Relaxed crystal structures

BiPdS (P213), relaxed in r2SCAN:
{"group": "P2_13", "cell": {"a": 6.347}, "sites": [["Bi", "4a", 0.1234, 0.1234, 0.1234], ["Pd", "4a", 0.7679, 0.7679, 0.7679], ["S", "4a", 0.3631, 0.3631, 0.3631]]}

PdAsS (P213), relaxed in r2SCAN:
{"group": "P2_13", "cell": {"a": 5.991}, "sites": [["As", "4a", 0.1381, 0.1381, 0.1381], ["Pd", "4a", 0.7491, 0.7491, 0.7491], ["S", "4a", 0.3563, 0.3563, 0.3563]]}

PdSiAs (P213), relaxed in r2SCAN:
{"group": "P2_13", "cell": {"a": 5.952}, "sites": [["As", "4a", 0.1315, 0.1315, 0.1315], ["Pd", "4a", 0.7597, 0.7597, 0.7597], ["Si", "4a", 0.3615, 0.3615, 0.3615]]}

PdSiS (P213), relaxed in r2SCAN:
{"group": "P2_13", "cell": {"a": 5.821}, "sites": [["S", "4a", 0.1357, 0.1357, 0.1357], ["Pd", "4a", 0.7591, 0.7591, 0.7591], ["Si", "4a", 0.3531, 0.3531, 0.3531]]}

CaPdSi (P213), relaxed in r2SCAN:
{"group": "P2_13", "cell": {"a": 6.351}, "sites": [["Ca", "4a", 0.1228, 0.1228, 0.1228], ["Pd", "4a", 0.4164, 0.4164, 0.4164], ["Si", "4a", 0.8288, 0.8288, 0.8288]]}

PdBeSi (F-43m), relaxed in r2SCAN:
{"group": "F-43m", "cell": {"a": 5.538}, "sites": [["Pd", "4a", 0, 0, 0], ["Be", "4c", 0.25, 0.25, 0.25], ["Si", "4d", 0.75, 0.75, 0.75]]}

LiPdSi (F-43m), relaxed in r2SCAN:
{"group": "F-43m", "cell": {"a": 5.709}, "sites": [["Li", "4a", 0, 0, 0], ["Pd", "4c", 0.25, 0.25, 0.25], ["Si", "4b", 0.5, 0.5, 0.5]]}

PdAlSi (F-43m), relaxed in r2SCAN:
{"group": "F-43m", "cell": {"a": 5.787}, "sites": [["Pd", "4a", 0, 0, 0], ["Al", "4c", 0.25, 0.25, 0.25], ["Si", "4d", 0.75, 0.75, 0.75]]}

PdGeS (P213), relaxed in r2SCAN:
{"group": "P2_13", "cell": {"a": 5.918}, "sites": [["Ge", "4a", 0.1402, 0.1402, 0.1402], ["Pd", "4a", 0.7496, 0.7496, 0.7496], ["S", "4a", 0.3661, 0.3661, 0.3661]]}

PdAsSe (P213), relaxed in r2SCAN:
{"group": "P2_13", "cell": {"a": 6.142}, "sites": [["As", "4a", 0.1347, 0.1347, 0.1347], ["Pd", "4a", 0.7422, 0.7422, 0.7422], ["Se", "4a", 0.3629, 0.3629, 0.3629]]}
